Relaxed structures from a DFT study of the bcc Mo(110) / 44.3 O atoms per nm² / bcc W(110) junction

They can include metastable forms and reference structures, such as a clean host or a free molecule. Learned potentials proposed many of the starting structures, and made any amorphous part.

The stack (Mo45O25W41), relaxed in r2SCAN under constraints:
111
Lattice="7.7401 0 0 2.58 7.2975 0 0 0 41" pbc="T T F"
Mo 3.87 0 6.5
Mo 1.29 0.912 6.5
Mo 6.45 1.824 6.5
Mo 3.87 2.737 6.5
Mo 1.29 3.649 6.5
Mo 6.45 4.561 6.5
Mo 3.87 5.473 6.5
Mo 9.03 6.385 6.5
Mo 0 0 8.722
Mo 5.16 0.912 8.722
Mo 2.58 1.824 8.722
Mo 7.74 2.737 8.722
Mo 5.16 3.649 8.722
Mo 2.58 4.561 8.722
Mo 7.74 5.473 8.722
Mo 5.16 6.385 8.722
Mo 3.872 0.013 10.95
Mo 1.288 0.928 10.934
Mo 3.864 2.743 10.94
Mo 6.446 4.565 10.94
Mo 3.879 5.448 10.916
Mo 9.021 6.387 10.929
Mo 6.453 1.824 10.954
Mo 9.015 3.645 10.962
Mo 5.122 6.42 13.148
Mo 2.639 7.233 13.099
Mo 5.135 1.006 13.207
Mo 2.554 1.882 13.183
Mo 5.129 3.711 13.19
Mo 2.534 4.603 13.185
Mo 7.709 5.473 13.15
Mo 7.692 2.78 13.272
O 6.948 1.116 14.533
Mo 3.642 0.08 15.284
Mo 8.818 6.564 15.268
Mo 3.783 2.878 15.36
Mo 6.409 4.731 15.418
Mo 1.134 1.192 15.455
Mo 8.981 3.838 15.512
Mo 3.781 5.627 15.475
O 5.55 3.215 16.504
O 5.375 0.599 16.634
O 2.829 1.359 16.636
O 2.678 6.935 16.629
O 8.198 5.266 16.741
O 5.497 6.048 16.743
O 8.009 2.4 16.8
O 2.965 4.095 16.843
Mo 6.331 2.09 17.902
Mo 3.887 0.294 18.089
Mo 8.879 6.782 18.139
O 4.382 2.1 18.685
Mo 3.146 3.706 18.765
O 4.823 4.619 19.094
O 7.28 0.866 19.241
O 6.924 3.353 19.224
O 2.412 5.556 19.173
O 2.299 0.053 19.266
O 1.851 2.656 19.329
O 7.249 6.208 19.311
Mo 6.394 4.777 20.303
Mo 1.073 1.161 20.392
W 3.998 5.94 20.358
O 3.29 4.481 21.613
O 2.79 1.543 21.832
O 5.512 6.14 21.829
O 2.844 6.989 21.814
O 5.42 0.595 21.936
O 8.019 2.383 21.92
O 5.554 3.419 21.862
O 7.938 5.068 21.885
W 3.731 3.047 23.047
W 3.769 0.307 23.165
W 6.274 2.03 23.18
W 8.864 6.566 23.17
W 1.23 1.179 23.265
W 8.842 3.849 23.251
W 6.286 4.82 23.258
W 3.691 5.71 23.266
W 7.66 0.167 25.443
W 5.098 1.084 25.422
W 2.533 1.989 25.432
W 7.672 2.911 25.418
W 5.082 3.809 25.427
W 2.516 4.724 25.432
W 5.1 6.56 25.445
W 7.669 5.651 25.451
W 3.806 0.144 27.692
W 1.228 1.059 27.68
W 6.387 1.966 27.692
W 3.812 2.882 27.686
W 8.97 3.79 27.687
W 6.394 4.701 27.687
W 3.812 5.614 27.689
W 8.971 6.53 27.684
W 7.686 0.143 29.935
W 5.106 1.055 29.935
W 2.526 1.967 29.935
W 7.686 2.879 29.935
W 5.106 3.791 29.935
W 2.526 4.703 29.935
W 7.686 5.616 29.935
W 5.106 6.528 29.935
W 3.816 0.143 32.181
W 1.236 1.055 32.181
W 6.396 1.967 32.181
W 3.816 2.879 32.181
W 8.976 3.791 32.181
W 6.396 4.703 32.181
W 3.816 5.616 32.181
W 8.976 6.528 32.181

The stack (Mo46O25W40), relaxed in r2SCAN under constraints:
111
Lattice="7.7401 0 0 2.58 7.2975 0 0 0 41" pbc="T T F"
Mo 3.87 0 6.5
Mo 1.29 0.912 6.5
Mo 6.45 1.824 6.5
Mo 3.87 2.737 6.5
Mo 1.29 3.649 6.5
Mo 6.45 4.561 6.5
Mo 3.87 5.473 6.5
Mo 9.03 6.385 6.5
Mo 0 0 8.722
Mo 5.16 0.912 8.722
Mo 2.58 1.824 8.722
Mo 7.74 2.737 8.722
Mo 5.16 3.649 8.722
Mo 2.58 4.561 8.722
Mo 7.74 5.473 8.722
Mo 5.16 6.385 8.722
Mo 3.868 0.007 10.943
Mo 1.292 0.913 10.942
Mo 6.449 1.824 10.939
Mo 3.866 2.737 10.939
Mo 1.294 3.648 10.935
Mo 6.448 4.561 10.933
Mo 3.87 5.477 10.937
Mo 9.032 6.388 10.935
Mo 7.721 5.509 13.149
Mo 7.714 0.029 13.183
Mo 5.132 0.943 13.185
Mo 2.562 1.851 13.203
Mo 7.719 2.767 13.168
Mo 5.131 3.678 13.162
Mo 2.566 4.59 13.182
Mo 5.135 6.43 13.183
Mo 6.34 4.717 15.298
Mo 1.187 1.004 15.401
Mo 6.379 1.971 15.414
Mo 8.978 3.772 15.405
Mo 3.762 5.568 15.437
Mo 8.911 6.501 15.391
Mo 3.826 0.156 15.471
Mo 3.817 2.86 15.453
O 8.042 2.371 16.53
O 2.857 4.137 16.634
O 7.954 5.013 16.648
O 5.574 3.354 16.69
O 5.479 5.952 16.705
O 2.762 6.82 16.681
O 5.626 0.53 16.767
O 2.811 1.391 16.791
Mo 6.408 4.768 18.18
Mo 9.33 7.265 18.535
O 0.677 1.091 18.627
Mo 2.639 1.582 18.796
O 4.589 2.078 18.823
O 7.45 6.308 18.84
O 7.43 3.573 19.166
O 4.932 4.743 19.307
O 2.442 5.925 19.479
O 2.685 0.101 19.879
Mo 4.648 0.599 19.907
O 2.427 3.195 19.853
O 6.604 1.12 20.057
Mo 8.256 2.271 20.117
Mo 3.469 4.75 20.42
O 4.471 0.798 21.952
O 1.766 1.679 22.015
O 7.166 2.673 22.018
O 4.417 3.545 21.993
O 4.327 6.11 22.004
O 1.965 4.487 22.059
O 7.037 5.382 22.089
O 9.599 7.169 22.18
W 2.732 0.4 23.278
W 5.374 2.283 23.293
W 2.775 3.117 23.325
W 7.957 4.101 23.337
W 5.38 4.974 23.312
W 7.926 6.807 23.323
W 7.931 1.325 23.356
W 2.769 5.896 23.407
W 4.134 1.233 25.53
W 6.704 0.327 25.587
W 1.557 2.142 25.569
W 6.714 3.057 25.559
W 4.139 3.966 25.561
W 9.295 4.878 25.589
W 6.713 5.797 25.565
W 4.146 6.708 25.573
W 2.863 0.296 27.822
W 8.022 1.208 27.825
W 5.441 2.122 27.822
W 2.865 3.026 27.819
W 8.022 3.944 27.827
W 5.441 4.854 27.821
W 2.865 5.767 27.831
W 8.018 6.684 27.825
W 6.735 0.291 30.07
W 4.155 1.203 30.07
W 1.575 2.115 30.07
W 6.735 3.027 30.07
W 4.155 3.94 30.07
W 9.315 4.852 30.07
W 6.735 5.764 30.07
W 4.155 6.676 30.07
W 2.865 0.291 32.316
W 8.025 1.203 32.316
W 5.445 2.115 32.316
W 2.865 3.027 32.316
W 8.025 3.94 32.316
W 5.445 4.852 32.316
W 2.865 5.764 32.316
W 8.025 6.676 32.316

The stack (Mo45O25W41), relaxed in r2SCAN under constraints:
111
Lattice="7.7401 0 0 2.58 7.2975 0 0 0 41" pbc="T T F"
Mo 3.87 0 6.5
Mo 1.29 0.912 6.5
Mo 6.45 1.824 6.5
Mo 3.87 2.737 6.5
Mo 1.29 3.649 6.5
Mo 6.45 4.561 6.5
Mo 3.87 5.473 6.5
Mo 9.03 6.385 6.5
Mo 0 0 8.722
Mo 5.16 0.912 8.722
Mo 2.58 1.824 8.722
Mo 7.74 2.737 8.722
Mo 5.16 3.649 8.722
Mo 2.58 4.561 8.722
Mo 7.74 5.473 8.722
Mo 5.16 6.385 8.722
Mo 1.288 0.931 10.93
Mo 3.871 2.739 10.938
Mo 6.448 4.561 10.944
Mo 3.883 5.444 10.911
Mo 9.016 6.393 10.93
Mo 3.877 0.01 10.967
Mo 6.451 1.828 10.958
Mo 9.01 3.65 10.964
Mo 2.53 4.576 13.13
Mo 5.142 6.434 13.146
Mo 2.638 7.246 13.067
Mo 5.117 0.989 13.225
Mo 2.568 1.874 13.183
Mo 5.148 3.696 13.194
Mo 7.72 5.468 13.189
Mo 7.69 2.773 13.305
O 7.038 1.083 14.59
Mo 8.843 6.546 15.243
Mo 3.665 0.063 15.329
Mo 3.718 5.523 15.255
Mo 3.805 2.88 15.37
Mo 1.229 1.179 15.472
Mo 9.019 3.811 15.539
Mo 6.42 4.761 15.478
O 5.485 0.599 16.672
O 2.969 1.41 16.694
O 5.516 3.289 16.687
O 8.055 2.382 16.792
O 3.053 4.218 16.782
O 8.318 5.292 16.761
O 2.937 6.856 16.754
O 5.941 6.137 17.112
Mo 6.329 2.046 17.944
W 4.162 5.573 17.904
Mo 4.111 0.465 18.178
Mo 8.997 6.763 18.157
O 4.754 7.233 18.952
O 4.538 2.197 19.113
O 2.522 5.485 19.107
O 7.217 3.431 19.164
O 7.405 0.855 19.265
O 5.142 4.812 19.428
O 7.481 6.36 19.423
O 1.973 2.581 19.527
Mo 3.42 3.757 19.584
Mo 1.264 1.062 20.221
Mo 6.851 4.739 20.29
O 3.342 4.11 21.585
O 3.153 1.31 21.745
O 8.436 5.013 21.734
O 3.353 6.925 21.721
O 5.84 0.469 21.832
O 8.385 2.255 21.828
O 5.9 3.248 21.77
O 5.886 5.902 21.789
W 4.181 0.112 23.048
W 4.157 2.832 22.989
W 1.617 3.758 23.046
W 4.157 5.557 23.017
W 9.338 6.459 23.035
W 6.709 1.895 23.073
W 6.765 4.644 23.137
W 1.598 1.011 23.152
W 5.534 0.902 25.3
W 2.97 1.822 25.309
W 8.119 2.734 25.303
W 5.528 3.636 25.297
W 2.965 4.55 25.289
W 8.133 5.472 25.308
W 5.537 6.375 25.299
W 2.955 7.283 25.312
W 1.682 0.875 27.558
W 6.842 1.793 27.559
W 4.261 2.702 27.557
W 1.684 3.615 27.555
W 6.844 4.526 27.557
W 4.265 5.436 27.555
W 9.424 6.352 27.558
W 6.842 7.262 27.558
W 5.557 0.875 29.803
W 2.977 1.787 29.803
W 8.137 2.699 29.803
W 5.557 3.611 29.803
W 2.977 4.523 29.803
W 8.137 5.436 29.803
W 5.557 6.348 29.803
W 2.977 7.26 29.803
W 1.687 0.875 32.049
W 6.847 1.787 32.049
W 4.267 2.699 32.049
W 1.687 3.611 32.049
W 6.847 4.523 32.049
W 4.267 5.436 32.049
W 9.427 6.348 32.049
W 6.847 7.26 32.049

The stack (Mo46O25W39), relaxed in r2SCAN under constraints:
110
Lattice="7.7401 0 0 2.58 7.2975 0 0 0 41" pbc="T T F"
Mo 3.87 0 6.5
Mo 1.29 0.912 6.5
Mo 6.45 1.824 6.5
Mo 3.87 2.737 6.5
Mo 1.29 3.649 6.5
Mo 6.45 4.561 6.5
Mo 3.87 5.473 6.5
Mo 9.03 6.385 6.5
Mo 0 0 8.722
Mo 5.16 0.912 8.722
Mo 2.58 1.824 8.722
Mo 7.74 2.737 8.722
Mo 5.16 3.649 8.722
Mo 2.58 4.561 8.722
Mo 7.74 5.473 8.722
Mo 5.16 6.385 8.722
Mo 1.286 0.929 10.933
Mo 3.864 2.742 10.94
Mo 6.447 4.563 10.941
Mo 3.88 5.448 10.916
Mo 9.021 6.386 10.927
Mo 3.873 0.012 10.951
Mo 6.451 1.824 10.954
Mo 9.015 3.646 10.963
Mo 5.123 6.421 13.144
Mo 2.638 7.23 13.097
Mo 5.136 1.008 13.208
Mo 2.554 1.878 13.18
Mo 5.126 3.712 13.19
Mo 2.534 4.602 13.184
Mo 7.707 5.472 13.151
Mo 7.699 2.781 13.281
O 6.95 1.112 14.534
Mo 3.643 0.087 15.283
Mo 8.819 6.56 15.263
Mo 3.778 2.878 15.359
Mo 6.404 4.734 15.417
Mo 1.135 1.179 15.457
Mo 8.984 3.828 15.516
Mo 3.795 5.639 15.477
O 5.547 3.197 16.483
O 5.371 0.586 16.629
O 2.832 1.356 16.646
O 2.666 6.907 16.643
O 8.169 5.26 16.724
O 5.512 6.065 16.75
O 8.004 2.399 16.776
O 3.054 4.144 16.857
Mo 6.301 2.053 17.864
Mo 3.868 0.345 18.142
Mo 8.812 6.726 18.14
O 4.412 2.155 18.701
Mo 3.295 3.878 18.785
O 1.894 2.565 19.083
O 6.987 3.41 19.127
O 7.318 0.8 19.217
O 1.864 5.16 19.175
O 4.754 4.711 19.301
O 7.207 6.251 19.316
O 2.4 0.117 19.37
Mo 1.148 1.164 20.245
Mo 8.604 3.741 20.382
Mo 6.432 4.811 20.376
O 2.558 4.056 21.553
O 5.392 3.408 21.742
O 8.057 5.197 21.714
O 3.07 7.054 21.737
O 2.77 1.423 21.76
O 8.104 2.346 21.843
O 5.583 0.62 21.874
O 5.65 5.994 21.916
W 4.614 1.929 23.025
W 2.136 5.493 22.989
W 2.076 0.015 23.128
W 7.204 0.94 23.119
W 2.076 2.796 23.127
W 7.323 6.46 23.101
W 4.7 4.587 23.152
W 5.9 0.12 25.305
W 3.319 1.018 25.313
W 0.717 1.95 25.325
W 5.894 2.848 25.274
W 3.305 3.762 25.312
W 8.479 4.672 25.254
W 5.917 5.578 25.303
W 3.316 6.491 25.32
W 4.603 1.958 27.544
W 7.175 3.784 27.55
W 2.009 5.606 27.541
W 2.019 0.133 27.56
W 7.18 1.046 27.564
W 2.017 2.874 27.558
W 4.596 4.691 27.552
W 7.18 6.517 27.561
W 5.884 0.135 29.801
W 3.304 1.048 29.801
W 0.724 1.96 29.801
W 5.884 2.872 29.801
W 3.304 3.784 29.801
W 8.464 4.696 29.801
W 5.884 5.608 29.801
W 3.304 6.521 29.801
W 2.014 0.135 32.047
W 7.174 1.048 32.047
W 4.594 1.96 32.047
W 2.014 2.872 32.047
W 7.174 3.784 32.047
W 4.594 4.696 32.047
W 2.014 5.608 32.047
W 7.174 6.521 32.047

The stack (Mo45O25W40, net moment 1.1 μB), relaxed in r2SCAN under constraints:
110
Lattice="7.7401 0 0 2.58 7.2975 0 0 0 41" pbc="T T F"
Mo 3.87 0 6.5
Mo 1.29 0.912 6.5
Mo 6.45 1.824 6.5
Mo 3.87 2.737 6.5
Mo 1.29 3.649 6.5
Mo 6.45 4.561 6.5
Mo 3.87 5.473 6.5
Mo 9.03 6.385 6.5
Mo 0 0 8.722
Mo 5.16 0.912 8.722
Mo 2.58 1.824 8.722
Mo 7.74 2.737 8.722
Mo 5.16 3.649 8.722
Mo 2.58 4.561 8.722
Mo 7.74 5.473 8.722
Mo 5.16 6.385 8.722
Mo 1.286 0.93 10.933
Mo 3.864 2.743 10.941
Mo 6.447 4.564 10.939
Mo 3.879 5.448 10.917
Mo 9.02 6.388 10.928
Mo 3.871 0.013 10.951
Mo 6.452 1.824 10.953
Mo 9.017 3.646 10.96
Mo 7.71 5.471 13.148
Mo 5.121 6.42 13.143
Mo 2.636 7.232 13.098
Mo 5.134 1.013 13.211
Mo 2.55 1.883 13.183
Mo 5.123 3.71 13.188
Mo 2.536 4.603 13.189
Mo 7.696 2.783 13.272
O 6.945 1.121 14.529
Mo 3.636 0.085 15.277
Mo 8.814 6.565 15.263
Mo 1.136 1.188 15.444
Mo 3.784 2.88 15.382
Mo 6.414 4.738 15.405
Mo 8.998 3.833 15.526
Mo 3.777 5.615 15.483
O 5.564 3.199 16.466
O 5.35 0.583 16.631
O 2.819 1.352 16.631
O 2.672 6.932 16.614
O 8.163 5.258 16.716
O 5.495 6.041 16.721
O 8.032 2.416 16.77
O 3.03 4.106 16.909
Mo 6.32 2.086 17.869
Mo 3.853 0.332 18.136
Mo 8.86 6.738 18.129
O 4.414 2.111 18.688
Mo 3.16 3.91 18.882
O 6.868 3.406 19.092
O 2.128 5.397 19.079
O 7.336 0.847 19.167
O 2.36 0.102 19.291
O 1.874 2.689 19.347
O 7.243 6.23 19.305
O 4.705 4.683 19.409
Mo 1.176 1.139 20.225
Mo 6.438 4.755 20.266
O 3.003 6.977 21.75
O 5.51 0.546 21.824
O 2.853 1.414 21.785
O 8.109 2.331 21.804
O 5.591 3.325 21.772
O 2.948 4.171 21.774
O 8.04 5.042 21.756
O 5.556 5.983 21.806
W 3.85 2.901 23.035
W 9.036 3.824 23.046
W 3.831 5.622 23.035
W 9.01 6.544 23.03
W 3.866 0.176 23.055
W 6.41 1.97 23.06
W 1.262 1.07 23.153
W 6.431 4.724 23.157
W 0.045 0.05 25.317
W 5.213 0.967 25.305
W 2.639 1.888 25.317
W 7.79 2.798 25.314
W 5.204 3.701 25.318
W 2.635 4.617 25.3
W 7.803 5.537 25.318
W 5.208 6.446 25.312
W 3.938 0.031 27.57
W 1.359 0.943 27.572
W 6.52 1.857 27.57
W 3.939 2.768 27.57
W 1.359 3.68 27.569
W 6.52 4.593 27.571
W 3.94 5.505 27.568
W 9.1 6.417 27.571
W 0.072 0.027 29.815
W 5.232 0.94 29.815
W 2.652 1.852 29.815
W 7.812 2.764 29.815
W 5.232 3.676 29.815
W 2.652 4.588 29.815
W 7.812 5.5 29.815
W 5.232 6.413 29.815
W 3.942 0.027 32.062
W 1.362 0.94 32.062
W 6.522 1.852 32.062
W 3.942 2.764 32.062
W 1.362 3.676 32.062
W 6.522 4.588 32.062
W 3.942 5.5 32.062
W 9.102 6.413 32.062

The stack (Mo45O25W40, net moment 5.7 μB), relaxed in r2SCAN under constraints:
110
Lattice="7.7401 0 0 2.58 7.2975 0 0 0 41" pbc="T T F"
Mo 3.87 0 6.5
Mo 1.29 0.912 6.5
Mo 6.45 1.824 6.5
Mo 3.87 2.737 6.5
Mo 1.29 3.649 6.5
Mo 6.45 4.561 6.5
Mo 3.87 5.473 6.5
Mo 9.03 6.385 6.5
Mo 0 0 8.722
Mo 5.16 0.912 8.722
Mo 2.58 1.824 8.722
Mo 7.74 2.737 8.722
Mo 5.16 3.649 8.722
Mo 2.58 4.561 8.722
Mo 7.74 5.473 8.722
Mo 5.16 6.385 8.722
Mo 1.286 0.93 10.934
Mo 3.865 2.742 10.941
Mo 6.448 4.564 10.94
Mo 3.879 5.449 10.917
Mo 9.021 6.388 10.929
Mo 3.872 0.012 10.95
Mo 6.453 1.824 10.953
Mo 9.017 3.647 10.96
Mo 5.121 6.422 13.144
Mo 2.634 7.231 13.103
Mo 5.137 1.011 13.212
Mo 2.551 1.88 13.18
Mo 5.123 3.71 13.188
Mo 2.538 4.603 13.19
Mo 7.711 5.474 13.152
Mo 7.696 2.783 13.274
O 6.947 1.122 14.537
Mo 3.645 0.09 15.282
Mo 8.81 6.571 15.275
Mo 1.143 1.182 15.445
Mo 3.784 2.869 15.382
Mo 6.41 4.736 15.403
Mo 9.004 3.838 15.512
Mo 3.778 5.626 15.482
O 5.565 3.208 16.465
O 2.811 1.34 16.64
O 2.672 6.936 16.623
O 5.338 0.573 16.669
O 8.146 5.24 16.705
O 5.499 6.042 16.735
O 8.063 2.424 16.76
O 3.025 4.099 16.886
Mo 6.354 2.108 17.871
Mo 3.812 0.267 18.148
Mo 8.853 6.701 18.148
O 4.441 2.037 18.681
Mo 3.152 3.84 18.855
O 6.935 3.403 19.134
O 2.117 5.339 19.05
O 7.299 0.813 19.221
O 2.313 0.045 19.336
O 7.23 6.197 19.328
O 1.882 2.637 19.376
O 4.69 4.623 19.439
Mo 1.141 1.099 20.244
Mo 6.4 4.729 20.28
O 2.824 1.384 21.82
O 8.087 2.299 21.828
O 5.566 3.3 21.802
O 2.914 4.145 21.818
O 7.999 5.011 21.783
O 5.522 5.951 21.838
O 2.972 6.948 21.782
O 5.48 0.517 21.856
W 3.836 0.145 23.087
W 6.381 1.941 23.089
W 3.817 2.871 23.069
W 9.002 3.796 23.077
W 3.799 5.592 23.07
W 8.979 6.516 23.062
W 1.232 1.041 23.185
W 6.4 4.696 23.19
W 0.013 0.022 25.349
W 5.181 0.938 25.335
W 2.608 1.859 25.348
W 7.758 2.77 25.345
W 5.172 3.673 25.35
W 2.603 4.588 25.332
W 7.771 5.508 25.35
W 5.176 6.418 25.344
W 3.906 0.002 27.601
W 1.327 0.914 27.603
W 6.488 1.827 27.601
W 3.908 2.739 27.601
W 1.327 3.65 27.6
W 6.489 4.563 27.603
W 3.908 5.475 27.6
W 9.068 6.387 27.602
W 5.201 0.91 29.846
W 2.621 1.822 29.846
W 7.781 2.734 29.846
W 5.201 3.646 29.846
W 2.621 4.558 29.846
W 7.781 5.471 29.846
W 5.201 6.383 29.846
W 2.621 7.295 29.846
W 1.331 0.91 32.092
W 6.491 1.822 32.092
W 3.911 2.734 32.092
W 1.331 3.646 32.092
W 6.491 4.558 32.092
W 3.911 5.471 32.092
W 9.071 6.383 32.092
W 6.491 7.295 32.092

The stack (Mo45O25W40, net moment 0.7 μB), relaxed in r2SCAN under constraints:
110
Lattice="7.7401 0 0 2.58 7.2975 0 0 0 41" pbc="T T F"
Mo 3.87 0 6.5
Mo 1.29 0.912 6.5
Mo 6.45 1.824 6.5
Mo 3.87 2.737 6.5
Mo 1.29 3.649 6.5
Mo 6.45 4.561 6.5
Mo 3.87 5.473 6.5
Mo 9.03 6.385 6.5
Mo 0 0 8.722
Mo 5.16 0.912 8.722
Mo 2.58 1.824 8.722
Mo 7.74 2.737 8.722
Mo 5.16 3.649 8.722
Mo 2.58 4.561 8.722
Mo 7.74 5.473 8.722
Mo 5.16 6.385 8.722
Mo 1.286 0.929 10.933
Mo 3.865 2.743 10.941
Mo 6.447 4.564 10.94
Mo 3.879 5.448 10.917
Mo 9.021 6.387 10.928
Mo 3.872 0.013 10.951
Mo 6.452 1.824 10.953
Mo 9.017 3.646 10.961
Mo 7.71 5.471 13.149
Mo 5.121 6.42 13.144
Mo 2.637 7.232 13.099
Mo 5.134 1.012 13.211
Mo 2.55 1.882 13.183
Mo 5.124 3.71 13.189
Mo 2.537 4.603 13.189
Mo 7.696 2.783 13.273
O 6.945 1.121 14.531
Mo 3.636 0.084 15.278
Mo 8.815 6.564 15.264
Mo 1.135 1.187 15.445
Mo 3.782 2.878 15.381
Mo 6.415 4.739 15.407
Mo 9 3.834 15.525
Mo 3.779 5.617 15.484
O 5.564 3.199 16.466
O 5.353 0.583 16.633
O 2.818 1.351 16.632
O 2.672 6.93 16.617
O 8.165 5.257 16.719
O 5.498 6.044 16.727
O 8.033 2.418 16.771
O 3.029 4.106 16.907
Mo 6.319 2.082 17.865
Mo 3.857 0.327 18.133
Mo 8.859 6.734 18.133
O 4.41 2.115 18.683
Mo 3.161 3.903 18.88
O 6.868 3.401 19.1
O 2.128 5.392 19.081
O 7.342 0.846 19.163
O 2.368 0.096 19.312
O 7.246 6.228 19.307
O 1.873 2.686 19.351
O 4.704 4.686 19.412
Mo 1.181 1.132 20.223
Mo 6.438 4.749 20.259
O 2.827 1.396 21.786
O 8.113 2.295 21.822
O 5.601 3.342 21.78
O 2.958 4.145 21.812
O 8.013 5.031 21.775
O 5.575 5.951 21.832
O 3.009 6.984 21.764
O 5.526 0.513 21.855
W 2.047 5.439 23.044
W 7.168 0.866 23.097
W 4.615 1.794 23.069
W 2.059 2.733 23.097
W 7.215 3.596 23.125
W 4.59 4.52 23.091
W 7.227 6.38 23.098
W 4.63 7.242 23.113
W 5.84 0.07 25.338
W 3.262 0.983 25.325
W 0.686 1.883 25.332
W 5.836 2.805 25.327
W 3.257 3.722 25.334
W 8.425 4.634 25.327
W 5.847 5.534 25.33
W 3.257 6.452 25.324
W 1.953 0.094 27.587
W 7.114 1.009 27.586
W 4.532 1.919 27.589
W 1.952 2.832 27.585
W 7.114 3.743 27.587
W 4.533 4.657 27.586
W 9.693 5.568 27.589
W 7.112 6.48 27.586
W 5.82 0.1 29.832
W 3.24 1.012 29.832
W 8.4 1.924 29.832
W 5.82 2.837 29.832
W 3.24 3.749 29.832
W 8.4 4.661 29.832
W 5.82 5.573 29.832
W 3.24 6.485 29.832
W 1.95 0.1 32.078
W 7.11 1.012 32.078
W 4.53 1.924 32.078
W 1.95 2.837 32.078
W 7.11 3.749 32.078
W 4.53 4.661 32.078
W 9.69 5.573 32.078
W 7.11 6.485 32.078

The stack (Mo45O25W40, net moment 5.8 μB), relaxed in r2SCAN under constraints:
110
Lattice="7.7401 0 0 2.58 7.2975 0 0 0 41" pbc="T T F"
Mo 3.87 0 6.5
Mo 1.29 0.912 6.5
Mo 6.45 1.824 6.5
Mo 3.87 2.737 6.5
Mo 1.29 3.649 6.5
Mo 6.45 4.561 6.5
Mo 3.87 5.473 6.5
Mo 9.03 6.385 6.5
Mo 0 0 8.722
Mo 5.16 0.912 8.722
Mo 2.58 1.824 8.722
Mo 7.74 2.737 8.722
Mo 5.16 3.649 8.722
Mo 2.58 4.561 8.722
Mo 7.74 5.473 8.722
Mo 5.16 6.385 8.722
Mo 1.286 0.93 10.934
Mo 3.865 2.742 10.941
Mo 6.448 4.564 10.94
Mo 3.879 5.449 10.917
Mo 9.021 6.388 10.929
Mo 3.872 0.012 10.95
Mo 6.453 1.824 10.952
Mo 9.017 3.647 10.96
Mo 5.121 6.422 13.144
Mo 2.634 7.231 13.103
Mo 5.137 1.01 13.212
Mo 2.551 1.88 13.18
Mo 5.123 3.71 13.187
Mo 2.538 4.603 13.19
Mo 7.711 5.474 13.151
Mo 7.696 2.783 13.274
O 6.947 1.122 14.537
Mo 3.645 0.089 15.281
Mo 8.81 6.57 15.275
Mo 1.143 1.183 15.444
Mo 3.784 2.87 15.382
Mo 6.41 4.735 15.404
Mo 9.003 3.838 15.512
Mo 3.777 5.626 15.482
O 5.565 3.208 16.465
O 2.811 1.341 16.638
O 2.672 6.936 16.624
O 5.339 0.573 16.67
O 8.147 5.24 16.707
O 5.497 6.042 16.736
O 8.066 2.426 16.76
O 3.023 4.1 16.884
Mo 6.352 2.103 17.87
Mo 3.812 0.266 18.144
Mo 8.855 6.701 18.15
O 4.439 2.037 18.679
Mo 3.153 3.837 18.854
O 6.94 3.398 19.145
O 2.118 5.338 19.053
O 7.3 0.815 19.226
O 2.314 0.048 19.342
O 7.229 6.2 19.331
O 1.881 2.64 19.387
O 4.69 4.625 19.437
Mo 1.145 1.095 20.245
Mo 6.401 4.726 20.271
O 2.805 1.363 21.818
O 8.096 2.263 21.848
O 5.583 3.316 21.803
O 7.977 4.996 21.798
O 2.985 6.954 21.791
O 5.501 0.48 21.884
O 2.933 4.116 21.851
O 5.546 5.922 21.858
W 7.143 0.835 23.124
W 4.59 1.761 23.097
W 2.035 2.702 23.126
W 4.567 4.489 23.119
W 2.021 5.408 23.076
W 7.201 6.347 23.125
W 4.605 7.211 23.142
W 7.191 3.563 23.153
W 5.815 0.039 25.365
W 3.237 0.951 25.353
W 0.661 1.852 25.36
W 5.812 2.772 25.355
W 3.233 3.691 25.363
W 8.4 4.601 25.355
W 5.823 5.502 25.358
W 3.232 6.42 25.352
W 1.929 0.061 27.615
W 7.09 0.976 27.614
W 4.508 1.887 27.617
W 1.928 2.799 27.614
W 7.089 3.711 27.615
W 4.509 4.625 27.614
W 9.668 5.536 27.617
W 7.087 6.448 27.614
W 5.795 0.068 29.86
W 3.215 0.98 29.86
W 8.375 1.892 29.86
W 5.795 2.804 29.86
W 3.215 3.716 29.86
W 8.375 4.628 29.86
W 5.795 5.541 29.86
W 3.215 6.453 29.86
W 1.925 0.068 32.106
W 7.085 0.98 32.106
W 4.505 1.892 32.106
W 1.925 2.804 32.106
W 7.085 3.716 32.106
W 4.505 4.628 32.106
W 9.665 5.541 32.106
W 7.085 6.453 32.106
